Relaxed structures from a DFT study of an O vacancy near the interface of HfO2/SiO2 on Si(001)

They can include metastable forms and reference structures, such as a clean host or a free molecule. Learned potentials proposed many of the starting structures, and made any amorphous part.

A periodic cell (H4Hf33O129Si122, charge +1, net moment 1 μB), relaxed in r2SCAN:
288
Lattice="10.8885 0 0 0 10.8885 0 1.0762 -0.3654 37.9438" pbc="T T T"
O 8.292 8.092 0.049
O 2.894 2.727 0.125
Si 9.439 9.243 0.241
Si 4.074 3.851 0.281
Si 2.048 7.04 0.359
Si 4.14 9.385 0.435
Si 1.666 1.705 0.473
Si 7.162 6.985 0.51
Si 7.545 1.767 0.58
Si 9.212 3.557 0.599
Si 0.251 8.131 1.501
Si 5.706 2.767 1.644
Si 2.874 0.035 1.651
Si 8.51 -0.007 1.728
Si 3.065 5.46 1.713
Si 8.324 5.384 1.758
Si 5.659 8.22 1.793
Si 0.139 2.758 1.853
Si 4.309 1.38 2.992
Si 9.802 6.789 2.974
Si 1.538 9.512 2.988
Si 6.954 4.104 3.14
Si 1.591 4.159 3.068
Si 4.365 6.798 3.137
Si 7.062 9.587 3.084
Si 9.819 1.284 3.191
Si 5.657 0.042 4.409
Si 2.955 2.74 4.379
Si 8.377 2.705 4.426
Si 0.237 5.493 4.428
Si 2.926 8.182 4.383
Si 8.432 8.157 4.369
Si 5.674 5.459 4.53
Si 0.283 10.826 4.493
Si 1.633 1.367 5.785
Si 7.013 1.377 5.792
Si 4.277 4.081 5.804
Si 9.759 4.091 5.765
Si 1.586 6.844 5.784
Si 7.082 6.83 5.803
Si 4.302 9.541 5.761
Si 9.759 9.493 5.797
Si 8.388 -0.002 7.114
Si 0.237 2.727 7.125
Si 5.661 2.736 7.146
Si 2.932 5.471 7.134
Si 5.683 8.188 7.133
Si 2.974 0.017 7.162
Si 8.418 5.446 7.16
Si 0.228 8.159 7.167
Si 4.337 1.38 8.525
Si 9.741 1.362 8.477
Si 1.583 4.114 8.489
Si 7.022 4.088 8.502
Si 4.315 6.811 8.492
Si 9.765 6.807 8.538
Si 1.591 9.53 8.502
Si 7.047 9.548 8.501
Si 11.078 -0.019 9.833
Si 2.976 2.785 9.837
Si 5.715 0.025 9.869
Si 8.368 2.708 9.853
Si 11.12 5.443 9.884
Si 5.67 5.45 9.865
Si 2.971 8.181 9.859
Si 8.387 8.179 9.877
Si 1.584 1.383 11.077
Si 9.703 4.087 11.196
Si 1.604 6.822 11.22
Si 7.008 6.823 11.226
Si 4.372 9.539 11.201
Si 7.047 1.36 11.289
Si 4.337 4.107 11.274
Si 9.724 9.539 11.269
Si 2.987 0.089 12.409
Si 11.08 2.659 12.433
Si 2.983 5.516 12.608
Si 8.36 5.468 12.576
Si 5.697 8.186 12.636
Si 11.128 8.176 12.582
Si 8.348 -0.036 12.7
Si 5.696 2.73 12.66
Si 1.545 4.044 13.714
Si 1.686 9.611 13.752
Si 4.299 1.316 13.94
Si 9.804 1.331 13.929
Si 9.75 6.821 13.94
Si 7.032 4.128 14.026
Si 4.269 6.922 14.051
Si 7.015 9.488 14.161
Si 2.637 2.519 15.068
Si 10.956 5.188 15.079
Si 0.574 0.19 15.168
Si 8.748 2.98 15.183
Si 3.293 8.775 15.229
Si 5.867 5.769 15.31
Si 5.109 10.403 15.253
Si 8.249 7.853 15.462
O 1.586 1.392 15.626
O 9.864 4.089 15.694
O 7.074 6.767 15.78
H 0.858 5.813 16.164
O 3.063 3.346 16.406
O 8.182 2.205 16.51
O 11.206 10.25 16.569
H 5.383 -0.055 16.655
O 5.123 5.406 16.719
O 2.499 8.65 16.698
O 8.914 8.118 16.956
Si 1.29 9.361 17.535
Si 2.591 3.398 17.949
O 6.47 3.546 17.919
Si 7.863 2.726 18.002
O 10.023 5.927 17.99
O 1.066 3.99 18.081
Si 5.31 4.653 18.121
Si 9.789 7.519 18.189
O 11.229 8.253 18.239
O 9.22 3.484 18.516
O 2.675 1.913 18.564
O 3.822 4.224 18.643
Si 10.498 4.508 18.633
O 1.964 10.265 18.701
O 7.473 1.495 18.951
O 5.941 5.583 19.296
Si 2.059 0.775 19.507
O 9.007 7.756 19.631
O 11.444 1.296 19.881
O 6.671 10.081 19.98
Si 7.53 0.561 20.246
O 10.721 4.765 20.212
O 9.119 0.27 20.482
Si 6.371 5.194 20.806
O 2.918 0.606 20.867
Si 10.394 1.054 21.055
O 7.818 4.55 21.103
Si 9.188 8.009 21.22
Hf 5.987 8.803 21.285
O 5.267 4.161 21.439
O 6.359 6.669 21.512
O 7.044 1.245 21.623
O 10.34 8.984 21.612
O 3.237 5.77 21.663
Hf 9.716 4.49 21.809
O 10.036 2.438 21.909
O 4.137 8.244 21.917
O 7.835 8.575 22.048
O 9.32 6.601 22.085
O 2.813 3.163 22.166
Si 3.867 4.373 22.182
O 1.533 7.711 22.153
O 11.07 0.311 22.337
Si 2.994 7.192 22.373
O 5.383 10.283 22.552
Hf 3.111 1.055 22.768
Hf 0.684 9.25 23.125
O 11.283 4.843 23.154
Hf 7.57 6.651 23.318
O 2.575 9.974 23.288
Hf 6.546 0.869 23.497
O 4.865 1.969 23.564
O 1.58 1.843 23.767
O 3.824 4.603 23.848
O 6.453 5.028 23.803
Hf 10.422 1.563 23.944
O 8.39 1.984 23.995
O 8.848 4.88 23.956
O 5.866 7.624 24.046
O 3.324 7.204 24.053
Hf 4.425 9.195 24.096
Hf 1.83 3.853 24.173
Hf 10.417 6.048 24.732
O 11.455 7.841 24.667
O 10.631 10.626 24.736
O 8.719 7.456 24.796
O 6.204 10.159 24.857
Hf 7.483 3.618 24.973
Hf 5.021 5.937 24.968
O 3.68 0.369 25.064
O 10.974 3.104 25.263
O 6.544 1.684 25.522
O 1.361 5.492 25.487
Hf 4.514 2.226 25.701
O 2.688 3.053 25.939
O 5.577 4.035 25.902
Hf 2.142 7.327 26.017
O 3.682 8.794 26.012
O 6.693 6.295 26.323
O 3.756 6.04 26.515
O 8.609 9.74 26.543
O 9.789 6.022 26.627
Hf 6.825 -0.246 26.702
Hf 8.299 7.564 26.783
Hf 10.517 10.441 26.779
O 1.434 0.812 26.92
O 7.974 3.769 26.869
O 1.248 9.122 26.883
Hf 3.004 10.5 26.884
O 9.901 1.466 27.005
Hf 0.905 2.756 27.142
O 4.649 0.914 27.341
O 6.424 8.85 27.515
Hf 6.48 4.922 27.859
O 7.213 1.128 28.148
O 1.926 6.897 28.103
O 9.961 7.908 28.105
O 10.331 3.916 28.2
Hf 8.814 2.492 28.313
O 4.858 3.678 28.372
O 2.151 3.826 28.403
Hf 3.378 5.448 28.483
O 8.018 6.136 28.565
Hf 9.943 5.847 28.781
O 5.221 6.409 28.825
O 2.737 9.732 28.857
O 10.602 10.341 28.869
Hf 11.704 8.504 28.982
Hf 5.528 1.878 29.141
O 7.224 3.446 29.341
Hf 5.704 8.357 29.328
O 11.696 1.963 29.489
O 5.34 10.528 29.646
O 3.628 1.557 29.857
O 9.149 1.837 30.224
O 11.066 6.916 30.22
Hf 2.288 3.013 30.283
O 7.362 8.337 30.262
O 3.159 5.038 30.415
Hf 3.553 10.408 30.493
Hf 10.817 0.504 30.581
O 9.529 4.591 30.799
O 4.345 8.481 30.85
O 0.9 9.402 30.885
O 5.816 2.424 31.198
Hf 7.884 3.206 31.297
O 1.877 0.916 31.663
O 1.129 4.255 31.766
O 6.992 4.955 31.795
Si 7.671 8.591 31.822
O 3.475 3.213 32.134
Si 10.48 4.587 32.099
Hf 11.15 7.962 32.123
O 9.169 8.168 32.124
O 7.34 10.111 32.234
O 9.819 0.159 32.282
O 2.332 7.104 32.289
Si 4.856 2.457 32.515
Hf 2.934 5.146 32.509
O 6.516 7.667 32.618
O 3.09 9.791 32.637
O 7.772 1.804 32.684
O 4.273 0.969 32.845
Si 8.346 0.323 32.92
O 4.85 5.955 32.949
Si 6.521 6.01 32.878
Hf 4.007 8.005 32.899
Si 2.706 0.437 33
O 10.286 5.978 33.002
O 9.929 3.411 33.099
O 5.443 3.235 33.823
O 11.349 8.823 33.9
O 7.655 5.861 34.068
O 1.992 0.652 34.386
O 2.392 5.229 34.393
Si 9.242 6.055 34.394
O 8.241 0.048 34.527
Si 10.117 3.292 34.766
O 3.51 7.595 34.763
O 11.618 2.753 35.129
O 9.483 7.469 35.088
O 8.879 2.442 35.307
O 3.545 2.458 35.331
O 9.84 4.821 35.25
Si 10.91 8.264 35.346
Si 5.16 2.759 35.389
Si 2.517 6.468 35.437
O 6.256 1.556 35.543
Si 2.045 1.831 35.511
Si 7.858 1.2 35.597
O 1.069 7.107 35.745
O 5.468 3.802 36.601
O 10.818 9.296 36.599
O 2.954 5.877 36.876
O 1.956 1.144 36.96
O 8.195 0.713 37.081
H 10.775 3.596 37.208
H 5.872 9.594 37.172
O 4.135 7.889 37.873

A periodic cell (H4Hf33O129Si122, charge +1, net moment 1 μB), relaxed in r2SCAN:
288
Lattice="10.8885 0 0 0 10.8885 0 1.0762 -0.3654 37.9438" pbc="T T T"
O 2.813 2.81 0.072
O 8.224 8.21 0.135
Si 9.39 9.345 0.24
Si 3.994 3.93 0.257
Si 1.546 1.823 0.378
Si 1.957 7.124 0.371
Si 4.042 9.466 0.407
Si 7.081 7.095 0.522
Si 7.498 1.929 0.587
Si 9.143 3.711 0.574
Si 0.182 8.229 1.515
Si 2.765 0.139 1.585
Si 5.625 2.867 1.64
Si 8.443 0.114 1.697
Si 2.998 5.544 1.702
Si 0.065 2.873 1.809
Si 8.242 5.498 1.769
Si 5.565 8.325 1.787
Si 4.219 1.459 2.956
Si 1.525 4.243 3.05
Si 9.73 6.886 2.978
Si 1.473 9.616 2.974
Si 6.877 4.199 3.138
Si 4.294 6.885 3.129
Si 6.995 9.689 3.055
Si 9.754 1.394 3.162
Si 5.58 0.129 4.382
Si 2.885 2.821 4.361
Si 8.308 2.796 4.412
Si 0.17 5.575 4.415
Si 2.856 8.274 4.37
Si 8.358 8.257 4.358
Si 0.213 0.04 4.473
Si 5.604 5.552 4.529
Si 4.24 9.623 5.748
Si 1.567 1.452 5.776
Si 6.942 1.459 5.771
Si 4.21 4.161 5.791
Si 9.693 4.173 5.755
Si 1.519 6.928 5.769
Si 7.019 6.921 5.795
Si 9.693 9.587 5.781
Si 2.91 0.095 7.15
Si 8.318 0.08 7.101
Si 5.596 2.815 7.133
Si 11.06 2.807 7.117
Si 2.865 5.551 7.121
Si 5.617 8.271 7.126
Si 8.354 5.529 7.15
Si 11.049 8.242 7.152
Si 9.678 1.437 8.466
Si 4.279 1.452 8.514
Si 1.522 4.189 8.48
Si 6.962 4.162 8.492
Si 4.254 6.883 8.482
Si 9.706 6.883 8.528
Si 1.531 9.603 8.492
Si 6.988 9.622 8.493
Si 11.016 0.051 9.822
Si 8.309 2.779 9.845
Si 2.916 2.855 9.826
Si 5.655 0.095 9.863
Si 5.609 5.521 9.857
Si 11.06 5.515 9.876
Si 2.911 8.249 9.85
Si 8.327 8.249 9.87
Si 1.526 1.448 11.066
Si 9.65 4.152 11.191
Si 1.549 6.886 11.215
Si 6.954 6.885 11.221
Si 4.319 9.599 11.194
Si 6.993 1.424 11.282
Si 4.28 4.171 11.266
Si 9.668 9.604 11.262
Si 2.929 0.148 12.394
Si 11.027 2.72 12.43
Si 8.306 5.525 12.573
Si 2.927 5.575 12.603
Si 5.647 8.244 12.635
Si 11.071 8.237 12.576
Si 8.293 0.024 12.697
Si 5.641 2.791 12.652
Si 1.498 4.096 13.715
Si 1.639 9.664 13.743
Si 4.247 1.364 13.925
Si 9.759 1.38 13.926
Si 9.702 6.872 13.936
Si 6.987 4.173 14.025
Si 4.226 6.966 14.048
Si 6.972 9.541 14.164
Si 2.595 2.564 15.063
Si 10.905 5.235 15.078
Si 0.531 0.235 15.168
Si 8.701 3.018 15.189
Si 3.25 8.818 15.212
Si 5.058 10.455 15.243
Si 5.825 5.809 15.312
Si 8.21 7.896 15.469
O 1.537 1.443 15.624
O 9.811 4.137 15.693
O 7.022 6.821 15.774
H 0.806 5.863 16.162
O 3.045 3.373 16.403
O 8.147 2.228 16.514
H 5.32 0.006 16.644
O 11.171 10.29 16.569
O 5.109 5.425 16.728
O 2.452 8.674 16.674
O 8.879 8.129 16.966
Si 1.256 9.39 17.524
Si 2.573 3.414 17.947
O 6.433 3.538 17.936
Si 7.836 2.732 18.016
O 10.013 5.941 17.999
O 1.043 3.993 18.067
Si 5.29 4.664 18.128
Si 9.765 7.532 18.194
O 11.197 8.284 18.234
O 9.195 3.499 18.512
O 2.676 1.929 18.562
O 3.797 4.249 18.645
Si 10.48 4.515 18.632
O 1.957 10.281 18.684
O 7.466 1.505 18.982
O 5.936 5.586 19.303
Si 2.07 0.782 19.501
O 8.992 7.749 19.643
O 0.571 1.3 19.888
O 6.674 10.071 19.993
O 10.72 4.75 20.211
Si 7.544 0.544 20.26
O 9.139 0.244 20.452
Si 6.385 5.175 20.802
O 2.941 0.592 20.853
Si 10.404 1.027 21.049
O 7.83 4.528 21.092
Si 9.195 7.979 21.235
Hf 6.007 8.781 21.3
O 5.292 4.134 21.439
O 6.374 6.64 21.528
O 10.359 8.941 21.618
O 7.091 1.195 21.665
O 3.262 5.743 21.678
Hf 9.724 4.454 21.811
O 10.04 2.404 21.909
O 4.162 8.216 21.935
O 9.328 6.566 22.089
O 7.849 8.549 22.065
O 2.858 3.131 22.174
Si 3.901 4.349 22.194
O 1.558 7.681 22.166
O 11.076 0.272 22.324
Si 3.02 7.164 22.391
O 5.422 10.242 22.593
Hf 3.155 1.016 22.759
O 11.301 4.798 23.145
Hf 0.706 9.224 23.127
Hf 7.577 6.598 23.327
O 2.602 9.949 23.29
Hf 6.6 0.811 23.545
O 4.914 1.914 23.591
O 1.611 1.792 23.736
O 6.472 4.97 23.846
Hf 10.451 1.525 23.94
O 3.855 4.574 23.858
O 8.424 1.957 24.02
O 8.865 4.839 23.956
O 3.341 7.175 24.072
O 5.882 7.571 24.073
Hf 4.448 9.161 24.13
Hf 1.858 3.805 24.163
Hf 10.441 6.015 24.713
O 11.473 7.815 24.675
O 10.651 10.583 24.725
O 8.734 7.429 24.773
O 6.225 10.103 24.926
Hf 7.521 3.577 25.016
Hf 5.04 5.891 25.002
O 3.734 0.295 25.093
O 11.018 3.046 25.253
O 1.383 5.457 25.472
O 6.596 1.637 25.556
Hf 4.558 2.151 25.708
O 2.739 2.984 25.895
O 5.6 3.976 25.968
Hf 2.156 7.287 26.02
O 3.723 8.735 26.045
O 6.699 6.249 26.342
O 3.768 6.005 26.549
O 8.616 9.75 26.506
O 9.781 5.966 26.594
O 1.478 0.739 26.834
Hf 8.309 7.561 26.757
Hf 10.538 10.396 26.764
Hf 6.822 10.594 26.785
O 8.014 3.738 26.919
O 1.294 9.088 26.889
Hf 3.04 10.435 26.918
O 9.954 1.424 27.03
Hf 0.978 2.689 27.133
O 4.733 0.845 27.374
O 6.599 8.759 27.669
Hf 6.513 4.882 27.887
O 9.98 7.92 28.003
O 1.904 6.855 28.11
O 7.308 1.096 28.189
O 10.428 3.887 28.174
O 2.277 3.785 28.308
Hf 8.916 2.474 28.358
O 4.913 3.647 28.503
Hf 3.391 5.478 28.525
O 8.02 6.158 28.556
Hf 9.949 5.824 28.713
O 5.265 6.366 28.9
O 2.774 9.687 28.896
O 10.643 10.305 28.876
Hf 11.708 8.493 28.973
Hf 5.64 1.858 29.178
O 0.991 1.819 29.309
O 7.313 3.402 29.405
Hf 5.973 8.22 29.514
O 5.518 10.36 29.704
O 3.794 1.418 29.884
Hf 2.432 2.904 30.144
O 10.946 6.956 30.165
O 9.335 1.847 30.256
O 2.909 5.08 30.413
Hf 3.693 10.28 30.506
Hf 10.953 0.469 30.567
O 9.525 4.611 30.636
O 7.573 8.013 30.63
O 4.467 8.369 30.891
O 0.919 9.284 30.908
O 5.85 2.46 31.227
Hf 7.932 3.12 31.379
O 2.009 0.766 31.57
O 1.072 3.543 31.566
Si 10.597 4.37 31.801
O 3.489 3.274 32.073
O 7.016 4.826 32.057
Hf 11.33 7.736 32.113
Si 7.685 8.1 32.226
O 9.96 0.068 32.271
O 2.366 7.153 32.256
O 7.754 1.48 32.495
Si 4.846 2.53 32.507
Hf 2.517 5.059 32.474
O 11.261 5.666 32.504
O 7.748 9.625 32.665
O 3.246 9.765 32.704
O 8.862 7.093 32.847
O 6.277 7.458 32.825
O 4.308 1.042 32.899
O 9.739 3.427 32.87
O 4.593 5.783 32.937
Si 8.521 0.152 32.983
Si 2.78 0.418 32.977
Hf 4.072 7.897 32.96
Si 6.225 5.737 33.095
O 5.449 3.32 33.812
O 11.015 8.666 33.838
O 1.934 0.765 34.275
O 2.35 5.207 34.43
Si 8.728 6.322 34.403
Si 9.986 3.484 34.545
O 7.174 5.805 34.454
O 8.424 0.21 34.607
O 9.727 5.084 34.741
O 3.417 7.579 34.791
O 11.485 2.9 34.935
O 8.729 2.726 35.188
O 3.477 2.556 35.254
Si 1.939 1.977 35.377
Si 5.104 2.822 35.362
Si 2.399 6.464 35.446
O 9.201 7.524 35.354
Si 10.707 8.212 35.369
O 6.219 1.619 35.486
Si 7.849 1.387 35.555
O 11.805 7.074 35.681
O 5.409 3.858 36.578
O 10.768 9.307 36.574
O 1.815 1.347 36.856
O 2.803 5.931 36.917
O 8.199 0.964 37.048
H 10.632 3.741 37.144
H 5.788 9.659 37.143
O 4.052 7.952 37.848

A periodic cell (H4Hf33O129Si122, charge +1, net moment 1 μB), relaxed in r2SCAN:
288
Lattice="10.8885 0 0 0 10.8885 0 1.0762 -0.3654 37.9438" pbc="T T T"
O 2.856 2.706 0.141
Si 7.216 6.921 0.134
O 8.349 8.11 0.165
Si 9.484 9.266 0.221
Si 4.03 3.831 0.276
Si 1.994 7.017 0.343
Si 4.099 9.362 0.347
Si 1.591 1.708 0.385
Si 7.514 1.76 0.529
Si 9.194 3.527 0.568
Si 0.242 8.126 1.518
Si 2.831 0.02 1.572
Si 5.676 2.744 1.629
Si 8.26 5.375 1.632
Si 5.67 8.11 1.572
Si 8.489 -0.009 1.69
Si 3.018 5.435 1.705
Si 0.102 2.729 1.838
Si 4.266 1.344 2.934
Si 9.742 6.755 2.897
Si 7.025 9.501 2.944
Si 1.556 4.126 3.04
Si 4.371 6.79 3.043
Si 1.535 9.507 2.959
Si 6.937 4.103 3.078
Si 9.783 1.264 3.168
Si 5.632 -0.029 4.316
Si 2.929 2.707 4.348
Si 8.394 8.127 4.31
Si 2.933 8.165 4.332
Si 8.348 2.7 4.391
Si 0.181 5.467 4.378
Si 5.65 5.447 4.476
Si 0.26 10.805 4.465
Si 6.979 1.33 5.712
Si 9.73 4.069 5.736
Si 1.563 6.817 5.711
Si 4.29 9.516 5.72
Si 9.727 9.46 5.742
Si 1.605 1.344 5.757
Si 4.258 4.06 5.75
Si 7.056 6.808 5.758
Si 2.956 -0.01 7.129
Si 8.36 -0.028 7.068
Si 0.212 2.706 7.103
Si 5.639 2.698 7.093
Si 2.904 5.447 7.088
Si 8.39 5.426 7.132
Si 0.208 8.13 7.119
Si 5.663 8.165 7.104
Si 9.712 1.335 8.437
Si 4.316 1.357 8.488
Si 1.563 4.093 8.457
Si 6.998 4.053 8.459
Si 4.289 6.784 8.451
Si 9.746 6.784 8.5
Si 1.569 9.502 8.46
Si 7.027 9.524 8.467
Si 5.695 0.003 9.845
Si 11.056 -0.044 9.801
Si 8.347 2.682 9.829
Si 2.955 2.762 9.813
Si 5.645 5.42 9.832
Si 2.95 8.157 9.831
Si 11.099 5.422 9.861
Si 8.369 8.155 9.852
Si 1.561 1.356 11.048
Si 4.317 4.084 11.25
Si 9.684 4.063 11.171
Si 1.586 6.8 11.194
Si 6.988 6.792 11.196
Si 4.354 9.513 11.172
Si 9.707 9.516 11.242
Si 7.027 1.337 11.265
Si 2.966 0.065 12.393
Si 11.063 2.635 12.423
Si 5.679 2.711 12.646
Si 8.338 5.438 12.568
Si 2.967 5.497 12.591
Si 5.682 8.161 12.618
Si 11.111 8.153 12.565
Si 8.332 -0.06 12.682
Si 1.53 4.026 13.695
Si 1.668 9.586 13.736
Si 4.279 1.296 13.918
Si 9.785 1.304 13.914
Si 9.734 6.797 13.919
Si 7.011 4.099 14.025
Si 4.251 6.905 14.036
Si 7.005 9.462 14.142
Si 2.625 2.51 15.066
Si 10.941 5.166 15.07
Si 0.559 0.167 15.166
Si 8.729 2.942 15.197
Si 3.278 8.763 15.225
Si 5.101 10.389 15.233
Si 5.846 5.752 15.317
Si 8.251 7.83 15.464
O 1.568 1.378 15.589
O 9.847 4.064 15.659
O 7.066 6.747 15.744
H 0.845 5.795 16.148
O 3.049 3.33 16.398
O 8.191 2.166 16.524
H 5.384 -0.064 16.63
O 11.205 10.236 16.562
O 5.102 5.42 16.722
O 2.496 8.653 16.689
O 8.917 8.088 16.944
Si 1.29 9.359 17.55
O 6.493 3.573 17.844
Si 7.863 2.723 18.018
Si 2.593 3.38 17.957
O 10.034 5.91 17.977
O 1.073 3.983 18.074
Si 5.322 4.652 18.126
Si 9.791 7.499 18.2
O 11.231 8.236 18.219
O 2.677 1.889 18.55
O 9.234 3.473 18.494
O 3.837 4.199 18.629
Si 10.507 4.499 18.654
O 1.962 10.264 18.704
O 7.422 1.535 18.991
O 5.957 5.571 19.295
Si 2.072 0.77 19.536
O 9.013 7.749 19.626
O 0.573 1.297 19.896
O 6.665 10.097 19.997
O 10.73 4.761 20.219
Si 7.53 0.57 20.274
O 9.131 0.289 20.428
Si 6.398 5.207 20.817
O 2.942 0.605 20.879
Si 10.391 1.057 21.06
O 7.843 4.55 21.081
Si 9.21 8.014 21.224
Hf 6.004 8.828 21.337
O 5.294 4.178 21.448
O 6.395 6.685 21.507
O 10.385 8.975 21.57
O 7.09 1.23 21.671
O 3.264 5.783 21.672
Hf 9.728 4.49 21.84
O 10.036 2.444 21.9
O 4.15 8.258 21.875
O 9.333 6.604 22.079
O 7.874 8.596 22.055
O 2.864 3.166 22.177
Si 3.899 4.391 22.206
O 1.556 7.718 22.162
O 11.036 0.302 22.343
Si 3.023 7.211 22.377
O 5.397 10.308 22.598
Hf 3.16 1.062 22.799
Hf 0.699 9.258 23.127
O 11.301 4.838 23.153
Hf 7.594 6.668 23.338
O 2.589 9.983 23.296
Hf 6.587 0.876 23.561
O 4.912 1.986 23.602
O 1.597 1.838 23.738
O 6.481 5.042 23.828
O 3.848 4.629 23.861
Hf 10.442 1.568 23.963
O 8.416 2.014 24.02
O 8.87 4.894 23.956
O 5.889 7.651 24.033
O 3.357 7.239 24.053
Hf 4.442 9.226 24.145
Hf 1.854 3.853 24.185
Hf 10.438 6.06 24.744
O 11.469 7.857 24.668
O 10.644 10.635 24.746
O 8.738 7.482 24.794
O 6.222 10.176 24.921
Hf 7.513 3.638 25.026
Hf 5.048 5.957 24.989
O 3.72 0.365 25.071
O 11.006 3.097 25.269
O 1.387 5.507 25.474
O 6.591 1.702 25.566
Hf 4.551 2.231 25.738
O 2.723 3.038 25.91
O 5.597 4.045 25.937
Hf 2.162 7.345 26.018
O 3.723 8.798 26.044
O 6.703 6.311 26.331
O 3.766 6.051 26.515
O 8.611 9.807 26.534
O 9.798 6.026 26.618
Hf 6.826 -0.213 26.784
Hf 8.305 7.622 26.792
Hf 10.529 10.459 26.8
O 1.464 0.807 26.868
O 8.001 3.789 26.922
O 1.287 9.151 26.88
Hf 3.028 10.503 26.916
O 9.932 1.49 27.064
Hf 0.941 2.745 27.169
O 4.699 0.918 27.37
O 6.521 8.845 27.591
Hf 6.516 4.95 27.895
O 9.98 7.975 28.031
O 1.944 6.925 28.077
O 7.271 1.173 28.215
O 10.396 3.951 28.226
O 2.25 3.812 28.334
Hf 8.882 2.534 28.407
O 4.916 3.691 28.455
Hf 3.38 5.496 28.496
O 8.028 6.206 28.553
Hf 9.961 5.893 28.758
O 5.222 6.415 28.859
O 2.793 9.735 28.876
O 10.625 10.361 28.887
Hf 0.846 8.545 28.981
Hf 5.603 1.916 29.221
O 0.927 1.897 29.359
O 7.304 3.521 29.434
Hf 5.774 8.343 29.414
O 5.418 10.507 29.679
O 3.738 1.537 29.921
O 11.077 6.972 30.127
Hf 2.356 2.994 30.216
O 9.285 1.923 30.3
O 2.915 5.137 30.391
O 7.359 8.158 30.429
Hf 3.615 10.384 30.533
Hf 10.902 0.524 30.591
O 9.525 4.704 30.781
O 4.428 8.498 30.931
O 0.95 9.397 30.889
O 5.85 2.57 31.261
Hf 7.92 3.304 31.427
O 1.95 0.891 31.611
O 1.044 3.725 31.666
Si 10.571 4.545 31.992
Si 7.721 8.424 31.98
O 3.491 3.414 32.097
Hf 11.182 7.907 32.133
O 9.199 7.899 32.226
O 9.891 0.119 32.286
O 7.143 4.96 32.267
O 2.415 7.241 32.271
O 7.467 9.988 32.286
Si 4.825 2.638 32.529
Hf 2.5 5.216 32.456
O 7.821 1.747 32.64
O 11.246 5.857 32.638
O 3.216 9.87 32.722
Si 8.411 0.277 32.907
O 4.261 1.153 32.905
O 6.558 7.628 32.876
Si 2.748 0.508 32.997
O 4.764 5.99 33.024
Hf 4.067 7.98 32.986
O 9.766 3.662 33.129
Si 6.405 5.986 33.244
O 5.434 3.344 33.871
O 11.235 8.747 33.935
O 1.91 0.822 34.308
O 2.429 5.211 34.42
O 8.251 0.078 34.531
O 7.133 5.907 34.733
Si 9.964 3.481 34.779
O 3.404 7.639 34.847
O 11.496 2.924 35.104
O 8.782 2.52 35.289
O 9.275 7.507 35.258
Si 1.942 1.987 35.44
O 3.478 2.563 35.36
Si 5.105 2.808 35.381
O 9.59 4.927 35.413
Si 2.435 6.46 35.436
Si 10.782 8.168 35.354
Si 7.801 1.246 35.546
O 6.188 1.581 35.536
Si 8.488 6.131 35.644
O 11.821 6.994 35.755
O 5.445 3.812 36.635
O 10.841 9.262 36.592
O 1.847 1.266 36.896
O 2.853 5.851 36.896
O 8.14 0.743 37.041
H 5.778 9.578 37.062
H 10.796 3.549 37.193
O 4.077 7.862 37.859
